Relaxed structures from a DFT study of an adatom of Cl on free-standing monolayer phosphorene

They can include metastable forms and reference structures, such as a clean host or a free molecule. Learned potentials proposed many of the starting structures, and made any amorphous part.

A slab (ClP144, charge +1), relaxed in rev-vdW-DF2:
145
Lattice="19.8523 0 0 0 27.2467 0 0 0 18" pbc="T T F"
P 1.653 2.687 7.034
P 18.2 2.686 7.035
P 6.624 4.141 7.031
P 9.926 4.136 7.032
P 13.229 4.141 7.031
P 0 4.187 7.01
P 3.328 4.166 7.016
P 16.524 4.166 7.016
P 1.657 7.208 7.006
P 4.967 7.2 7.003
P 8.273 7.192 7.003
P 11.579 7.192 7.003
P 14.886 7.2 7.003
P 18.195 7.208 7.007
P 0 8.7 6.981
P 3.315 8.698 6.986
P 6.623 8.691 6.987
P 9.926 8.688 6.99
P 13.229 8.691 6.988
P 16.538 8.698 6.986
P 1.656 11.747 6.988
P 4.965 11.744 6.988
P 8.273 11.742 6.988
P 11.58 11.742 6.988
P 14.887 11.744 6.989
P 18.197 11.747 6.988
P 0 13.239 6.99
P 3.311 13.239 6.99
P 6.62 13.238 6.99
P 9.926 13.237 6.991
P 13.232 13.238 6.99
P 16.541 13.239 6.991
P 1.655 16.286 7.006
P 4.966 16.286 7.006
P 8.274 16.286 7.006
P 11.578 16.286 7.006
P 14.886 16.285 7.006
P 18.197 16.286 7.007
P 0 17.778 7.031
P 3.311 17.778 7.025
P 6.621 17.78 7.019
P 9.926 17.782 7.018
P 13.232 17.78 7.02
P 16.541 17.778 7.026
P 1.655 20.814 7.046
P 4.972 20.82 7.039
P 8.274 20.837 7.045
P 11.579 20.837 7.045
P 14.88 20.82 7.04
P 18.198 20.814 7.047
P 8.273 2.641 7.054
P 11.58 2.64 7.054
P 4.967 2.65 7.055
P 14.886 2.65 7.056
P 0 22.304 7.092
P 3.311 22.305 7.075
P 6.616 22.327 7.065
P 9.926 22.333 7.066
P 13.236 22.327 7.066
P 16.542 22.305 7.075
P 1.675 25.335 7.139
P 18.177 25.335 7.14
P 4.957 25.364 7.1
P 8.27 25.363 7.08
P 11.583 25.363 7.081
P 14.895 25.363 7.101
P 3.303 26.861 7.105
P 6.613 26.858 7.088
P 9.926 26.859 7.078
P 13.24 26.857 7.088
P 16.549 26.861 7.105
P 0 26.764 7.193
P 0 0.677 9.133
P 6.62 4.943 9.149
P 9.926 4.938 9.15
P 13.233 4.943 9.149
P 0 4.969 9.13
P 3.313 4.963 9.134
P 16.54 4.962 9.134
P 4.973 6.446 9.137
P 8.275 6.435 9.137
P 11.577 6.435 9.137
P 14.88 6.446 9.137
P 1.659 6.456 9.139
P 18.194 6.456 9.14
P 0 9.479 9.105
P 3.311 9.479 9.109
P 6.619 9.474 9.112
P 9.926 9.472 9.114
P 13.233 9.474 9.112
P 16.541 9.479 9.11
P 1.656 10.97 9.112
P 4.967 10.97 9.114
P 8.273 10.966 9.114
P 11.579 10.966 9.114
P 14.886 10.97 9.114
P 18.197 10.97 9.113
P 0 14.004 9.119
P 3.311 14.004 9.119
P 6.62 14.004 9.119
P 9.926 14.003 9.12
P 13.232 14.004 9.119
P 16.541 14.004 9.12
P 1.656 15.495 9.126
P 4.966 15.497 9.126
P 8.273 15.498 9.127
P 11.579 15.498 9.127
P 14.887 15.497 9.127
P 18.197 15.495 9.126
P 3.321 0.412 9.225
P 6.622 0.397 9.211
P 9.926 0.394 9.203
P 13.23 0.397 9.211
P 16.532 0.412 9.225
P 4.978 1.907 9.2
P 8.276 1.894 9.192
P 11.576 1.894 9.193
P 14.874 1.907 9.2
P 1.756 2.026 9.209
P 18.096 2.026 9.21
P 0 18.529 9.165
P 3.315 18.531 9.158
P 6.623 18.537 9.152
P 9.926 18.543 9.151
P 13.229 18.537 9.152
P 16.537 18.531 9.158
P 1.657 20.019 9.164
P 4.968 20.027 9.159
P 8.273 20.036 9.162
P 11.58 20.036 9.163
P 14.885 20.027 9.16
P 18.195 20.019 9.164
P 0 23.034 9.235
P 3.333 23.033 9.216
P 16.519 23.033 9.216
P 6.624 23.083 9.202
P 9.926 23.089 9.2
P 13.228 23.082 9.202
P 1.674 24.509 9.247
P 18.178 24.509 9.247
P 4.959 24.565 9.222
P 8.272 24.584 9.206
P 11.58 24.584 9.206
P 14.893 24.565 9.223
Cl 0.001 27.087 11.019

A slab (ClP144, net moment 1 μB), relaxed in rev-vdW-DF2:
145
Lattice="19.8523 0 0 0 27.2467 0 0 0 18" pbc="T T F"
P 1.652 25.393 6.733
P 18.201 25.393 6.733
P 0 26.85 6.704
P 1.65 20.844 6.832
P 4.954 20.832 6.836
P 8.269 20.822 6.829
P 11.584 20.822 6.829
P 14.898 20.832 6.836
P 18.203 20.844 6.832
P 0 22.335 6.831
P 3.305 22.332 6.824
P 6.615 22.319 6.819
P 9.926 22.314 6.817
P 13.237 22.319 6.819
P 16.547 22.332 6.824
P 4.964 25.384 6.797
P 8.273 25.368 6.81
P 11.579 25.368 6.81
P 14.888 25.384 6.797
P 3.312 26.886 6.805
P 6.626 26.869 6.818
P 9.926 26.863 6.819
P 13.226 26.869 6.818
P 16.54 26.886 6.805
P 1.642 2.606 6.906
P 18.21 2.606 6.906
P 4.965 2.65 6.87
P 8.272 2.666 6.856
P 11.58 2.666 6.856
P 14.887 2.65 6.87
P 0 4.109 6.898
P 3.292 4.118 6.896
P 16.561 4.118 6.896
P 6.611 4.154 6.877
P 9.926 4.161 6.871
P 13.241 4.154 6.877
P 1.653 7.179 6.899
P 4.96 7.186 6.888
P 8.271 7.192 6.886
P 11.582 7.192 6.886
P 14.893 7.186 6.888
P 18.199 7.179 6.899
P 0 8.672 6.894
P 3.304 8.676 6.892
P 6.613 8.682 6.886
P 9.926 8.685 6.885
P 13.239 8.682 6.886
P 16.549 8.676 6.892
P 1.654 11.736 6.879
P 4.962 11.736 6.879
P 8.271 11.736 6.879
P 11.581 11.736 6.879
P 14.891 11.736 6.879
P 18.198 11.736 6.879
P 0 13.229 6.876
P 3.308 13.229 6.876
P 6.616 13.23 6.874
P 9.926 13.23 6.874
P 13.236 13.23 6.874
P 16.545 13.229 6.876
P 1.653 16.288 6.86
P 4.96 16.286 6.861
P 8.27 16.285 6.861
P 11.582 16.285 6.861
P 14.892 16.286 6.861
P 18.199 16.288 6.86
P 0 17.781 6.859
P 3.307 17.78 6.857
P 6.615 17.779 6.854
P 9.926 17.778 6.853
P 13.237 17.779 6.854
P 16.545 17.78 6.857
P 3.29 23.147 8.941
P 6.61 23.109 8.938
P 9.926 23.098 8.939
P 13.242 23.109 8.938
P 16.562 23.147 8.941
P 4.966 24.614 8.924
P 8.273 24.592 8.936
P 11.58 24.592 8.936
P 14.887 24.614 8.924
P 1.645 24.652 8.883
P 18.207 24.652 8.883
P 3.319 0.342 8.96
P 16.533 0.342 8.96
P 6.629 0.364 8.955
P 9.926 0.373 8.953
P 13.223 0.364 8.955
P 4.967 1.844 8.983
P 14.885 1.844 8.983
P 1.682 1.859 9.044
P 8.274 1.865 8.971
P 11.578 1.865 8.971
P 18.171 1.859 9.044
P 0 4.898 9.02
P 3.31 4.905 9.02
P 6.618 4.915 9.007
P 9.926 4.919 9.003
P 13.234 4.915 9.007
P 16.542 4.905 9.02
P 1.652 6.395 9.022
P 4.959 6.404 9.011
P 8.271 6.412 9.01
P 11.582 6.412 9.01
P 14.893 6.404 9.011
P 18.2 6.395 9.022
P 0 9.466 9.014
P 3.308 9.467 9.013
P 6.616 9.466 9.009
P 9.926 9.467 9.009
P 13.237 9.466 9.009
P 16.544 9.467 9.013
P 1.654 10.96 9.006
P 4.962 10.961 9.006
P 8.271 10.96 9.005
P 11.582 10.96 9.005
P 14.89 10.961 9.006
P 18.199 10.96 9.006
P 0 14.02 8.997
P 3.308 14.02 8.997
P 6.617 14.019 8.995
P 9.926 14.02 8.995
P 13.236 14.019 8.995
P 16.544 14.02 8.997
P 1.654 15.513 8.988
P 4.962 15.514 8.989
P 8.271 15.514 8.988
P 11.581 15.514 8.988
P 14.89 15.514 8.989
P 18.198 15.513 8.988
P 0 18.579 8.979
P 3.305 18.575 8.977
P 6.614 18.571 8.974
P 9.926 18.57 8.972
P 13.238 18.571 8.974
P 16.547 18.575 8.977
P 1.653 20.07 8.963
P 4.961 20.067 8.966
P 8.271 20.064 8.961
P 11.582 20.064 8.961
P 14.892 20.067 8.966
P 18.199 20.07 8.963
P 0 23.164 8.951
P 0 0.359 9.062
Cl 0 0.23 11.296

A slab (ClP144, charge -1), relaxed in rev-vdW-DF2:
145
Lattice="19.8523 0 0 0 27.2467 0 0 0 18" pbc="T T F"
P 0 22.378 6.611
P 14.893 2.638 6.749
P 9.926 4.143 6.749
P 13.241 4.137 6.749
P 1.653 7.192 6.739
P 4.959 7.194 6.74
P 8.27 7.196 6.74
P 11.582 7.196 6.74
P 14.893 7.194 6.738
P 18.2 7.192 6.738
P 0 8.687 6.733
P 3.305 8.687 6.734
P 6.614 8.688 6.736
P 9.926 8.688 6.736
P 13.238 8.688 6.735
P 16.547 8.687 6.733
P 8.268 11.749 6.731
P 11.584 11.749 6.73
P 1.651 11.753 6.733
P 4.957 11.751 6.732
P 14.896 11.751 6.731
P 18.202 11.753 6.732
P 0 13.249 6.715
P 3.304 13.247 6.721
P 6.613 13.243 6.726
P 9.926 13.24 6.726
P 13.239 13.243 6.724
P 16.549 13.247 6.719
P 1.645 16.32 6.73
P 4.948 16.306 6.729
P 8.267 16.29 6.723
P 11.585 16.29 6.723
P 14.905 16.307 6.728
P 18.208 16.32 6.73
P 0 17.821 6.703
P 3.3 17.809 6.71
P 6.614 17.786 6.721
P 9.926 17.779 6.72
P 13.238 17.786 6.72
P 16.552 17.809 6.709
P 4.957 20.845 6.729
P 8.27 20.83 6.734
P 11.582 20.83 6.733
P 14.895 20.845 6.727
P 1.628 20.873 6.705
P 18.224 20.873 6.704
P 3.303 22.341 6.744
P 6.621 22.326 6.742
P 9.926 22.319 6.741
P 13.232 22.326 6.741
P 16.549 22.341 6.743
P 1.652 2.625 6.752
P 4.96 2.638 6.75
P 8.27 2.65 6.752
P 11.582 2.65 6.751
P 18.201 2.625 6.752
P 0 4.12 6.753
P 3.301 4.125 6.752
P 6.611 4.137 6.75
P 16.552 4.125 6.751
P 1.652 25.283 6.79
P 4.967 25.345 6.766
P 14.886 25.345 6.765
P 18.201 25.283 6.79
P 8.273 25.366 6.755
P 11.579 25.366 6.755
P 0 26.777 6.768
P 3.29 26.807 6.769
P 6.611 26.849 6.764
P 13.242 26.849 6.763
P 16.563 26.806 6.768
P 9.926 26.859 6.761
P 0 14.039 8.843
P 3.299 14.036 8.845
P 6.609 14.028 8.847
P 9.926 14.023 8.848
P 13.243 14.028 8.846
P 16.553 14.036 8.844
P 8.27 15.515 8.848
P 11.583 15.515 8.847
P 0 18.612 8.844
P 3.279 18.603 8.834
P 6.607 18.56 8.845
P 9.926 18.551 8.845
P 13.245 18.56 8.843
P 16.573 18.603 8.833
P 4.96 20.063 8.847
P 14.893 20.063 8.846
P 0 0.336 8.89
P 3.307 0.355 8.89
P 6.617 0.381 8.886
P 9.926 0.389 8.885
P 13.235 0.381 8.885
P 16.545 0.355 8.889
P 1.646 1.839 8.878
P 18.206 1.839 8.877
P 4.951 1.861 8.875
P 8.269 1.879 8.878
P 11.584 1.879 8.878
P 14.901 1.861 8.874
P 0 4.916 8.873
P 3.305 4.918 8.873
P 6.614 4.924 8.871
P 9.926 4.928 8.871
P 13.239 4.924 8.87
P 16.547 4.918 8.871
P 1.651 6.412 8.865
P 4.957 6.415 8.865
P 8.269 6.419 8.865
P 11.584 6.419 8.865
P 14.895 6.415 8.864
P 18.201 6.412 8.865
P 0 9.477 8.856
P 3.305 9.477 8.857
P 6.614 9.477 8.858
P 9.926 9.477 8.857
P 13.239 9.477 8.856
P 16.547 9.477 8.856
P 1.652 10.972 8.861
P 4.959 10.971 8.857
P 8.27 10.97 8.855
P 11.583 10.97 8.854
P 14.894 10.971 8.856
P 18.2 10.972 8.86
P 1.65 15.534 8.862
P 4.956 15.525 8.853
P 14.896 15.525 8.852
P 18.202 15.535 8.861
P 8.271 20.043 8.853
P 11.582 20.043 8.852
P 1.638 20.116 8.866
P 18.214 20.116 8.865
P 0 23.013 8.946
P 3.311 23.067 8.887
P 6.624 23.083 8.872
P 9.926 23.089 8.868
P 13.229 23.083 8.871
P 16.542 23.067 8.886
P 1.645 24.554 8.935
P 4.963 24.564 8.887
P 8.273 24.579 8.875
P 11.58 24.579 8.874
P 14.889 24.564 8.886
P 18.207 24.554 8.935
Cl 0.001 23.393 11.389
